Relaxed structures from a DFT study of P at the coincidence interface of Rh(111) with Ti-terminated TiN(111)

They can include metastable forms and reference structures, such as a clean host or a free molecule. Learned potentials proposed many of the starting structures, and made any amorphous part.

A slab (N39PRh96Ti52, net moment 9.3 μB), relaxed in r2SCAN with the first 42 atoms held:
188
Lattice="10.7495 0 0 -5.3747 9.3093 0 0 0 33.36" pbc="T T F"
N -0.822 3.368 12.535
N 2.042 4.051 12.544
N -2.903 5.515 12.544
N -0.008 6.21 12.513
N 2.861 6.926 12.535
N -2.062 8.337 12.535
N 0.837 9.066 12.544
N 9.095 0.505 12.559
N 1.25 1.18 12.559
N 4.157 1.887 12.59
N 7.029 2.67 12.59
N 4.915 4.766 12.59
N 5.756 7.637 12.559
Ti 10.742 0.004 13.714
Ti 2.906 0.68 13.732
Ti 5.868 1.401 13.734
Ti 8.7 2.19 13.732
Ti 0.792 2.842 13.739
Ti 3.639 3.526 13.734
Ti 6.594 4.394 13.734
Ti -1.244 5.057 13.727
Ti 1.609 5.716 13.727
Ti 4.495 6.453 13.732
Ti -3.324 7.202 13.739
Ti -0.388 7.858 13.727
Ti 2.509 8.586 13.739
Rh -0.04 1.537 15.825
Rh -0.008 6.21 15.833
Rh 4.056 8.519 15.825
Rh -4.039 8.576 15.825
Rh 8.003 1.464 15.874
Rh 2.625 1.646 15.874
Rh -1.332 3.81 15.857
Rh 1.386 3.95 15.861
Rh -2.662 6.133 15.861
Rh 5.472 6.212 15.874
Rh 2.733 6.264 15.857
Rh 1.253 8.548 15.861
Rh -1.425 8.557 15.857
Rh 5.28 1.582 15.988
Rh 6.731 3.795 15.988
Rh 4.089 3.945 15.988
P 0 6.204 4.729
Ti 10.74 0.005 6.499
Ti 2.883 0.718 6.509
Ti 5.778 1.431 6.513
Ti 8.678 2.152 6.508
Ti 0.82 2.862 6.502
Ti 3.709 3.589 6.513
Ti 6.612 4.302 6.514
Ti -1.234 5.033 6.476
Ti 1.626 5.74 6.476
Ti 4.538 6.453 6.509
Ti -3.324 7.168 6.503
Ti -0.418 7.861 6.475
Ti 2.478 8.603 6.502
N 4.532 0.264 7.633
N 7.434 0.959 7.634
N -0.418 1.676 7.631
N 2.473 2.391 7.634
N 5.367 3.107 7.638
N 8.246 3.807 7.634
N 0.407 4.536 7.624
N 3.322 5.251 7.634
N 6.193 5.972 7.634
N -1.666 6.689 7.623
N 1.234 7.408 7.623
N 4.124 8.123 7.632
N -3.73 8.833 7.632
Ti 9.087 0.484 8.843
Ti 1.235 1.198 8.843
Ti -0.843 3.348 8.845
Ti 2.065 4.063 8.845
Ti -2.903 5.49 8.845
Ti -0.008 6.211 8.828
Ti 2.889 6.919 8.845
Ti 5.779 7.641 8.843
Ti -2.069 8.365 8.845
Ti 0.815 9.079 8.845
Ti 4.127 1.915 8.852
Ti 7.019 2.63 8.852
Ti 4.955 4.777 8.852
N 10.741 0.004 10.097
N 2.889 0.716 10.099
N 5.781 1.439 10.108
N 8.677 2.158 10.099
N 0.824 2.869 10.091
N 3.715 3.583 10.108
N 6.605 4.301 10.108
N -1.249 5.016 10.088
N 1.647 5.733 10.088
N 4.534 6.449 10.099
N -3.318 7.161 10.091
N -0.422 7.883 10.088
N 2.47 8.602 10.091
Ti -0.411 1.681 11.342
Ti 0.412 4.54 11.348
Ti -1.664 6.681 11.348
Ti 1.228 7.41 11.348
Ti 4.116 8.126 11.342
Ti -3.728 8.824 11.342
Ti 4.551 0.237 11.361
Ti 7.447 0.969 11.358
Ti 2.475 2.375 11.358
Ti 5.367 3.107 11.386
Ti 8.261 3.836 11.361
Ti 3.289 5.249 11.361
Ti 6.179 5.978 11.358
Rh 1.329 0.796 18.114
Rh 6.672 0.759 18.148
Rh 9.39 0.765 18.114
Rh 0.009 3.123 18.119
Rh 2.682 3.153 18.148
Rh -1.328 5.418 18.137
Rh 6.751 5.411 18.149
Rh 1.34 5.463 18.137
Rh -2.689 7.741 18.119
Rh -0.032 7.752 18.137
Rh 2.66 7.769 18.119
Rh 5.386 7.762 18.114
Rh 3.984 0.775 18.155
Rh 5.368 3.108 18.191
Rh 8.081 3.075 18.154
Rh 4.04 5.473 18.155
Rh 2.666 0 20.321
Rh 5.35 0.003 20.332
Rh 8.053 0.007 20.318
Rh 10.743 0.005 20.309
Rh -1.338 2.321 20.32
Rh 1.341 2.333 20.318
Rh 4.016 2.336 20.34
Rh 6.713 2.323 20.34
Rh 8.067 4.644 20.332
Rh 0.005 4.656 20.323
Rh 2.689 4.676 20.331
Rh 5.376 4.664 20.341
Rh -1.357 6.979 20.323
Rh 1.335 6.997 20.323
Rh 4.029 7.002 20.32
Rh 6.712 6.983 20.319
Rh -0.002 1.554 22.526
Rh 2.679 1.553 22.529
Rh 5.369 1.554 22.532
Rh 8.063 1.553 22.529
Rh -1.343 3.881 22.524
Rh 1.341 3.884 22.523
Rh 4.026 3.886 22.532
Rh 6.718 3.883 22.532
Rh -2.691 6.21 22.524
Rh -0.004 6.211 22.52
Rh 2.683 6.216 22.524
Rh 5.371 6.216 22.529
Rh -4.038 8.537 22.526
Rh -1.352 8.536 22.524
Rh 1.339 8.538 22.523
Rh 4.028 8.541 22.526
Rh 1.337 0.779 24.71
Rh 4.023 0.779 24.706
Rh 6.713 0.78 24.706
Rh 9.401 0.78 24.71
Rh -0.004 3.107 24.706
Rh 2.681 3.108 24.706
Rh 5.369 3.108 24.707
Rh 8.058 3.107 24.706
Rh -1.349 5.434 24.703
Rh 1.338 5.437 24.703
Rh 4.025 5.437 24.706
Rh 6.713 5.436 24.706
Rh -2.695 7.761 24.706
Rh -0.008 7.762 24.703
Rh 2.681 7.765 24.706
Rh 5.368 7.764 24.71
Rh -0.002 0.005 26.864
Rh 2.686 0.003 26.862
Rh 5.372 0.004 26.859
Rh 8.059 0.006 26.862
Rh -1.344 2.333 26.862
Rh 1.344 2.332 26.862
Rh 4.03 2.331 26.861
Rh 6.717 2.333 26.861
Rh -2.689 4.659 26.859
Rh 0 4.66 26.858
Rh 2.686 4.66 26.859
Rh 5.372 4.659 26.861
Rh -4.034 6.985 26.862
Rh -1.346 6.985 26.858
Rh 1.341 6.987 26.858
Rh 4.028 6.987 26.862

A slab (N39PRh96Ti52, net moment 10.7 μB), relaxed in r2SCAN with the first 42 atoms held:
188
Lattice="10.7495 0 0 -5.3747 9.3093 0 0 0 33.36" pbc="T T F"
N -0.822 3.368 12.535
N 2.042 4.051 12.544
N -2.903 5.515 12.544
N -0.008 6.21 12.513
N 2.861 6.926 12.535
N -2.062 8.337 12.535
N 0.837 9.066 12.544
N 9.095 0.505 12.559
N 1.25 1.18 12.559
N 4.157 1.887 12.59
N 7.029 2.67 12.59
N 4.915 4.766 12.59
N 5.756 7.637 12.559
Ti 10.742 0.004 13.714
Ti 2.906 0.68 13.732
Ti 5.868 1.401 13.734
Ti 8.7 2.19 13.732
Ti 0.792 2.842 13.739
Ti 3.639 3.526 13.734
Ti 6.594 4.394 13.734
Ti -1.244 5.057 13.727
Ti 1.609 5.716 13.727
Ti 4.495 6.453 13.732
Ti -3.324 7.202 13.739
Ti -0.388 7.858 13.727
Ti 2.509 8.586 13.739
Rh -0.04 1.537 15.825
Rh -0.008 6.21 15.833
Rh 4.056 8.519 15.825
Rh -4.039 8.576 15.825
Rh 8.003 1.464 15.874
Rh 2.625 1.646 15.874
Rh -1.332 3.81 15.857
Rh 1.386 3.95 15.861
Rh -2.662 6.133 15.861
Rh 5.472 6.212 15.874
Rh 2.733 6.264 15.857
Rh 1.253 8.548 15.861
Rh -1.425 8.557 15.857
Rh 5.28 1.582 15.988
Rh 6.731 3.795 15.988
Rh 4.089 3.945 15.988
P 4.55 0.225 4.728
Ti -0.003 0.005 6.498
Ti 2.915 0.715 6.496
Ti 5.758 1.418 6.5
Ti 8.677 2.153 6.504
Ti 0.817 2.871 6.504
Ti 3.71 3.597 6.505
Ti 6.603 4.296 6.507
Ti -1.251 5.011 6.505
Ti 1.645 5.736 6.502
Ti 4.54 6.449 6.496
Ti -3.326 7.155 6.499
Ti -0.43 7.907 6.497
Ti 2.486 8.596 6.498
N 7.442 0.954 7.627
N -0.418 1.677 7.63
N 2.478 2.402 7.629
N 5.358 3.116 7.633
N 8.259 3.821 7.634
N 0.405 4.54 7.631
N 3.3 5.255 7.627
N 6.192 5.971 7.626
N -1.677 6.683 7.625
N 1.245 7.41 7.625
N 4.125 8.123 7.622
N -3.73 8.824 7.624
N 4.541 0.244 7.715
Ti 9.093 0.485 8.838
Ti 1.245 1.194 8.832
Ti 7.013 2.625 8.841
Ti -0.837 3.347 8.842
Ti 2.057 4.062 8.84
Ti 4.953 4.779 8.847
Ti -2.907 5.493 8.84
Ti -0.011 6.221 8.828
Ti 2.888 6.923 8.838
Ti 5.776 7.642 8.836
Ti 4.126 1.931 8.861
Ti -2.085 8.347 8.852
Ti 0.84 9.073 8.852
N 10.744 0.005 10.095
N 2.888 0.717 10.1
N 5.784 1.441 10.108
N 8.676 2.158 10.097
N 0.825 2.865 10.092
N 3.714 3.585 10.108
N 6.602 4.299 10.106
N -1.249 5.017 10.088
N 1.645 5.735 10.088
N 4.534 6.449 10.101
N -3.324 7.159 10.095
N -0.421 7.881 10.091
N 2.476 8.603 10.095
Ti -0.41 1.68 11.34
Ti 0.413 4.541 11.349
Ti 4.115 8.125 11.341
Ti -3.731 8.827 11.344
Ti 4.551 0.237 11.358
Ti 7.447 0.973 11.361
Ti 2.475 2.375 11.361
Ti 5.369 3.108 11.388
Ti 8.259 3.835 11.358
Ti 3.29 5.247 11.359
Ti 6.178 5.979 11.357
Ti -1.664 6.679 11.353
Ti 1.228 7.408 11.353
Rh 1.329 0.796 18.114
Rh 6.672 0.759 18.148
Rh 9.39 0.765 18.114
Rh 0.009 3.123 18.119
Rh 2.682 3.153 18.148
Rh -1.328 5.418 18.137
Rh 6.751 5.411 18.148
Rh 1.34 5.463 18.137
Rh -2.689 7.741 18.119
Rh -0.032 7.752 18.137
Rh 2.659 7.769 18.119
Rh 5.386 7.762 18.114
Rh 3.984 0.775 18.155
Rh 5.368 3.108 18.191
Rh 8.081 3.075 18.154
Rh 4.04 5.473 18.154
Rh 2.666 0 20.32
Rh 5.35 0.003 20.332
Rh 8.053 0.007 20.318
Rh 10.743 0.005 20.309
Rh -1.338 2.321 20.32
Rh 1.341 2.333 20.318
Rh 4.016 2.336 20.34
Rh 6.713 2.323 20.34
Rh 8.067 4.644 20.332
Rh 0.004 4.656 20.323
Rh 2.689 4.676 20.331
Rh 5.376 4.664 20.34
Rh -1.357 6.979 20.323
Rh 1.335 6.997 20.323
Rh 4.029 7.002 20.32
Rh 6.712 6.983 20.318
Rh -0.002 1.554 22.526
Rh 2.679 1.553 22.529
Rh 5.369 1.554 22.532
Rh 8.063 1.553 22.529
Rh -1.343 3.881 22.524
Rh 1.34 3.884 22.523
Rh 4.026 3.886 22.532
Rh 6.717 3.883 22.532
Rh -2.691 6.21 22.523
Rh -0.004 6.211 22.52
Rh 2.683 6.216 22.524
Rh 5.371 6.216 22.529
Rh -4.038 8.537 22.526
Rh -1.352 8.536 22.524
Rh 1.339 8.538 22.523
Rh 4.028 8.541 22.526
Rh 1.337 0.779 24.71
Rh 4.023 0.779 24.706
Rh 6.712 0.78 24.705
Rh 9.401 0.78 24.709
Rh -0.004 3.107 24.705
Rh 2.681 3.108 24.705
Rh 5.369 3.108 24.707
Rh 8.058 3.107 24.706
Rh -1.349 5.434 24.703
Rh 1.338 5.437 24.703
Rh 4.025 5.437 24.706
Rh 6.713 5.436 24.705
Rh -2.695 7.761 24.706
Rh -0.008 7.762 24.703
Rh 2.68 7.764 24.705
Rh 5.368 7.764 24.71
Rh -0.002 0.005 26.864
Rh 2.686 0.003 26.862
Rh 5.372 0.004 26.859
Rh 8.059 0.006 26.862
Rh -1.344 2.333 26.861
Rh 1.344 2.332 26.862
Rh 4.03 2.331 26.861
Rh 6.717 2.332 26.861
Rh -2.689 4.659 26.859
Rh -0.001 4.66 26.858
Rh 2.685 4.66 26.859
Rh 5.372 4.659 26.861
Rh -1.346 6.985 26.858
Rh 1.341 6.987 26.858
Rh 4.028 6.987 26.862
Rh 6.715 6.985 26.861

A slab (N39PRh96Ti52, net moment 8.5 μB), relaxed in r2SCAN with the first 42 atoms held:
188
Lattice="10.7495 0 0 -5.3747 9.3093 0 0 0 33.36" pbc="T T F"
N -0.822 3.368 12.535
N 2.042 4.051 12.544
N -2.903 5.515 12.544
N -0.008 6.21 12.513
N 2.861 6.926 12.535
N -2.062 8.337 12.535
N 0.837 9.066 12.544
N 9.095 0.505 12.559
N 1.25 1.18 12.559
N 4.157 1.887 12.59
N 7.029 2.67 12.59
N 4.915 4.766 12.59
N 5.756 7.637 12.559
Ti 10.742 0.004 13.714
Ti 2.906 0.68 13.732
Ti 5.868 1.401 13.734
Ti 8.7 2.19 13.732
Ti 0.792 2.842 13.739
Ti 3.639 3.526 13.734
Ti 6.594 4.394 13.734
Ti -1.244 5.057 13.727
Ti 1.609 5.716 13.727
Ti 4.495 6.453 13.732
Ti -3.324 7.202 13.739
Ti -0.388 7.858 13.727
Ti 2.509 8.586 13.739
Rh -0.04 1.537 15.825
Rh -0.008 6.21 15.833
Rh 4.056 8.519 15.825
Rh -4.039 8.576 15.825
Rh 8.003 1.464 15.874
Rh 2.625 1.646 15.874
Rh -1.332 3.81 15.857
Rh 1.386 3.95 15.861
Rh -2.662 6.133 15.861
Rh 5.472 6.212 15.874
Rh 2.733 6.264 15.857
Rh 1.253 8.548 15.861
Rh -1.425 8.557 15.857
Rh 5.28 1.582 15.988
Rh 6.731 3.795 15.988
Rh 4.089 3.945 15.988
Ti 10.741 0.005 6.501
Ti 2.886 0.721 6.505
Ti 5.779 1.437 6.509
Ti 8.673 2.152 6.505
Ti 0.819 2.868 6.504
Ti 3.713 3.585 6.509
Ti 6.606 4.3 6.509
Ti -1.249 5.016 6.504
Ti 1.647 5.734 6.504
Ti 4.54 6.449 6.505
Ti -3.317 7.165 6.504
Ti -0.423 7.883 6.504
Ti 2.472 8.599 6.504
N 4.541 0.244 7.634
N 7.434 0.962 7.634
N -0.42 1.676 7.63
N 2.475 2.39 7.634
N 5.367 3.107 7.637
N 8.26 3.824 7.634
N 0.407 4.538 7.63
N 3.3 5.255 7.634
N 6.191 5.971 7.634
N -1.663 6.688 7.63
N 1.233 7.406 7.63
N 4.125 8.121 7.63
N -3.729 8.835 7.63
Ti 9.088 0.484 8.842
Ti 1.235 1.196 8.842
Ti -0.837 3.347 8.843
Ti 2.059 4.058 8.843
Ti -2.905 5.497 8.843
Ti -0.008 6.211 8.838
Ti 2.886 6.924 8.843
Ti 5.778 7.642 8.842
Ti -2.073 8.36 8.843
Ti 0.823 9.077 8.843
Ti 4.13 1.913 8.852
Ti 7.02 2.633 8.852
Ti 4.952 4.776 8.852
N 10.742 0.004 10.096
N 2.889 0.716 10.098
N 5.783 1.44 10.106
N 8.677 2.158 10.098
N 0.825 2.866 10.093
N 3.715 3.581 10.106
N 6.603 4.301 10.106
N -1.249 5.017 10.089
N 1.646 5.733 10.089
N 4.534 6.449 10.098
N -3.321 7.162 10.093
N -0.421 7.882 10.089
N 2.472 8.604 10.093
Ti -0.411 1.68 11.343
Ti 4.117 8.126 11.343
Ti -3.729 8.825 11.343
Ti 4.551 0.238 11.361
Ti 7.446 0.971 11.36
Ti 2.477 2.375 11.36
Ti 5.367 3.107 11.387
Ti 8.26 3.836 11.361
Ti 0.413 4.54 11.351
Ti 3.289 5.249 11.36
Ti 6.177 5.977 11.36
Ti -1.665 6.681 11.352
Ti 1.228 7.411 11.352
Rh 1.329 0.796 18.114
Rh 6.671 0.758 18.147
Rh 9.39 0.765 18.114
Rh 0.009 3.123 18.117
Rh 2.682 3.153 18.148
Rh -1.328 5.418 18.137
Rh 1.339 5.462 18.137
Rh -2.689 7.74 18.119
Rh -0.032 7.752 18.136
Rh 2.66 7.769 18.118
Rh 5.386 7.762 18.119
Rh 3.984 0.774 18.154
Rh 5.368 3.107 18.19
Rh 8.081 3.074 18.154
Rh 6.75 5.411 18.153
Rh 4.041 5.473 18.159
Rh 2.666 0.001 20.32
Rh 5.35 0.003 20.331
Rh 8.052 0.008 20.317
Rh 10.743 0.008 20.308
Rh -1.337 2.321 20.32
Rh 1.341 2.333 20.318
Rh 4.015 2.333 20.34
Rh 6.714 2.321 20.34
Rh -2.679 4.641 20.331
Rh 0.004 4.655 20.323
Rh 2.686 4.674 20.331
Rh 5.376 4.662 20.344
Rh -1.355 6.978 20.322
Rh 1.332 6.997 20.322
Rh 4.025 7.003 20.323
Rh 6.714 6.983 20.322
Rh -0.002 1.55 22.526
Rh 2.678 1.553 22.532
Rh 5.369 1.555 22.532
Rh 8.064 1.554 22.531
Rh -1.347 3.882 22.525
Rh 1.343 3.885 22.523
Rh 4.03 3.887 22.526
Rh 6.713 3.884 22.527
Rh -2.695 6.213 22.517
Rh -0.004 6.21 22.522
Rh 2.687 6.219 22.519
Rh 5.371 6.216 22.537
Rh -4.037 8.532 22.52
Rh -1.353 8.534 22.524
Rh 1.34 8.537 22.524
Rh 4.027 8.537 22.52
Rh 1.327 0.787 24.712
Rh 4.019 0.781 24.702
Rh 6.716 0.782 24.701
Rh 9.41 0.787 24.712
Rh -0.004 3.107 24.699
Rh 2.67 3.113 24.707
Rh 5.368 3.106 24.707
Rh 8.069 3.11 24.708
Rh -1.347 5.422 24.705
Rh 1.337 5.425 24.705
Rh 4.018 5.434 24.705
Rh 6.718 5.432 24.704
Rh -2.695 7.762 24.704
Rh -0.008 7.757 24.699
Rh 2.679 7.765 24.705
Rh 5.367 7.77 24.708
Rh 5.372 0.004 26.851
Rh 1.41 2.293 26.944
Rh 4.041 2.328 26.863
Rh 6.706 2.333 26.863
Rh 9.34 2.295 26.944
Rh -0.002 4.736 26.94
Rh 2.712 4.675 26.856
Rh 5.372 4.659 26.856
Rh 8.033 4.676 26.855
Rh -1.351 6.996 26.86
Rh 1.345 6.998 26.86
Rh 4.027 6.987 26.857
Rh 6.713 6.985 26.857
Rh -2.682 9.303 26.864
Rh 2.677 9.306 26.864
Rh 5.372 9.283 26.861
P 0.001 3.111 28.465

A slab (N39PRh95Ti52, net moment 11.8 μB), relaxed in r2SCAN with the first 42 atoms held:
187
Lattice="10.7495 0 0 -5.3747 9.3093 0 0 0 33.36" pbc="T T F"
N -0.822 3.368 12.535
N 2.042 4.051 12.544
N -2.903 5.515 12.544
N -0.008 6.21 12.513
N 2.861 6.926 12.535
N -2.062 8.337 12.535
N 0.837 9.066 12.544
N 9.095 0.505 12.559
N 1.25 1.18 12.559
N 4.157 1.887 12.59
N 7.029 2.67 12.59
N 4.915 4.766 12.59
N 5.756 7.637 12.559
Ti 10.742 0.004 13.714
Ti 2.906 0.68 13.732
Ti 5.868 1.401 13.734
Ti 8.7 2.19 13.732
Ti 0.792 2.842 13.739
Ti 3.639 3.526 13.734
Ti 6.594 4.394 13.734
Ti -1.244 5.057 13.727
Ti 1.609 5.716 13.727
Ti 4.495 6.453 13.732
Ti -3.324 7.202 13.739
Ti -0.388 7.858 13.727
Ti 2.509 8.586 13.739
Rh -0.04 1.537 15.825
Rh -0.008 6.21 15.833
Rh 4.056 8.519 15.825
Rh -4.039 8.576 15.825
Rh 8.003 1.464 15.874
Rh 2.625 1.646 15.874
Rh -1.332 3.81 15.857
Rh 1.386 3.95 15.861
Rh -2.662 6.133 15.861
Rh 5.472 6.212 15.874
Rh 2.733 6.264 15.857
Rh 1.253 8.548 15.861
Rh -1.425 8.557 15.857
Rh 5.28 1.582 15.988
Rh 6.731 3.795 15.988
Rh 4.089 3.945 15.988
Ti 10.741 0.004 6.501
Ti 2.886 0.722 6.504
Ti 5.779 1.438 6.508
Ti 8.673 2.152 6.504
Ti 0.819 2.868 6.503
Ti 3.713 3.585 6.508
Ti 6.606 4.3 6.508
Ti -1.249 5.016 6.503
Ti 1.647 5.734 6.504
Ti 4.54 6.449 6.504
Ti -3.317 7.165 6.503
Ti -0.423 7.883 6.503
Ti 2.472 8.599 6.503
N 4.541 0.244 7.633
N 7.434 0.962 7.633
N -0.42 1.676 7.63
N 2.475 2.39 7.633
N 5.367 3.107 7.637
N 8.26 3.824 7.633
N 0.407 4.538 7.629
N 3.3 5.255 7.633
N 6.191 5.971 7.633
N -1.664 6.688 7.63
N 1.233 7.406 7.63
N 4.125 8.121 7.63
N -3.729 8.835 7.63
Ti 9.088 0.485 8.842
Ti 1.235 1.196 8.842
Ti -0.837 3.348 8.843
Ti 2.059 4.058 8.843
Ti -2.905 5.497 8.843
Ti -0.008 6.211 8.838
Ti 2.886 6.924 8.843
Ti 5.778 7.642 8.842
Ti -2.073 8.36 8.843
Ti 0.823 9.077 8.843
Ti 4.13 1.913 8.851
Ti 7.02 2.633 8.851
Ti 4.952 4.776 8.851
N 10.742 0.004 10.096
N 2.889 0.716 10.098
N 5.783 1.44 10.106
N 8.677 2.158 10.098
N 0.825 2.866 10.093
N 3.715 3.581 10.106
N 6.603 4.301 10.106
N -1.249 5.017 10.089
N 1.646 5.733 10.089
N 4.534 6.449 10.098
N -3.321 7.162 10.093
N -0.421 7.882 10.089
N 2.472 8.604 10.093
Ti -0.411 1.68 11.343
Ti 4.117 8.126 11.342
Ti -3.729 8.825 11.343
Ti 4.551 0.238 11.36
Ti 7.446 0.971 11.36
Ti 2.477 2.375 11.359
Ti 5.367 3.107 11.387
Ti 8.26 3.836 11.36
Ti 0.413 4.539 11.352
Ti 3.289 5.249 11.361
Ti 6.178 5.977 11.359
Ti -1.665 6.681 11.351
Ti 1.228 7.411 11.352
Rh 1.328 0.797 18.113
Rh 6.671 0.759 18.15
Rh 9.389 0.765 18.114
Rh 0.008 3.122 18.118
Rh 2.681 3.153 18.147
Rh -1.329 5.419 18.136
Rh 6.75 5.411 18.148
Rh -2.69 7.74 18.118
Rh -0.033 7.752 18.136
Rh 2.659 7.768 18.117
Rh 5.384 7.762 18.113
Rh 3.982 0.774 18.154
Rh 5.368 3.108 18.192
Rh 8.08 3.075 18.156
Rh 1.339 5.461 18.151
Rh 4.039 5.474 18.154
Rh 2.664 0 20.318
Rh 5.347 0.006 20.332
Rh 8.052 0.01 20.318
Rh 10.742 0.005 20.307
Rh 1.34 2.331 20.316
Rh 4.018 2.333 20.341
Rh 6.712 2.323 20.346
Rh 9.407 2.319 20.32
Rh 8.062 4.644 20.332
Rh 0.003 4.656 20.323
Rh 2.688 4.676 20.332
Rh 5.378 4.663 20.34
Rh -1.361 6.98 20.321
Rh 1.333 6.996 20.323
Rh 4.029 7.003 20.318
Rh 6.711 6.984 20.316
Rh -0.004 1.556 22.524
Rh 2.678 1.555 22.528
Rh 5.366 1.554 22.535
Rh 8.061 1.553 22.53
Rh -1.332 3.888 22.501
Rh 1.339 3.884 22.529
Rh 4.012 3.894 22.509
Rh 6.715 3.884 22.534
Rh -2.692 6.208 22.522
Rh -0.006 6.211 22.524
Rh 2.682 6.216 22.53
Rh 5.367 6.215 22.528
Rh -4.04 8.537 22.524
Rh -1.352 8.536 22.523
Rh 1.337 8.523 22.5
Rh 4.024 8.54 22.524
Rh 1.336 0.782 24.712
Rh 4.012 0.773 24.704
Rh 6.712 0.785 24.72
Rh 9.409 0.775 24.708
Rh -0.012 3.108 24.702
Rh 2.686 3.109 24.702
Rh 5.372 3.105 24.723
Rh 8.052 3.103 24.72
Rh -1.352 5.426 24.699
Rh 1.337 5.436 24.717
Rh 4.025 5.431 24.703
Rh 6.711 5.446 24.704
Rh -2.694 7.758 24.706
Rh -0.005 7.766 24.699
Rh 2.674 7.769 24.702
Rh 5.364 7.763 24.711
P 6.707 2.332 26.616
Rh 2.684 0.004 26.866
Rh 5.363 0.006 26.871
Rh 8.061 0.013 26.874
Rh 10.743 0.004 26.869
Rh 1.341 2.33 26.866
Rh 4.03 2.323 26.875
Rh 9.404 2.328 26.873
Rh -0.012 4.654 26.858
Rh 2.692 4.655 26.859
Rh 5.375 4.663 26.873
Rh 8.052 4.662 26.872
Rh -1.351 6.985 26.861
Rh 1.338 6.998 26.858
Rh 4.025 6.988 26.865
Rh 6.711 6.983 26.867
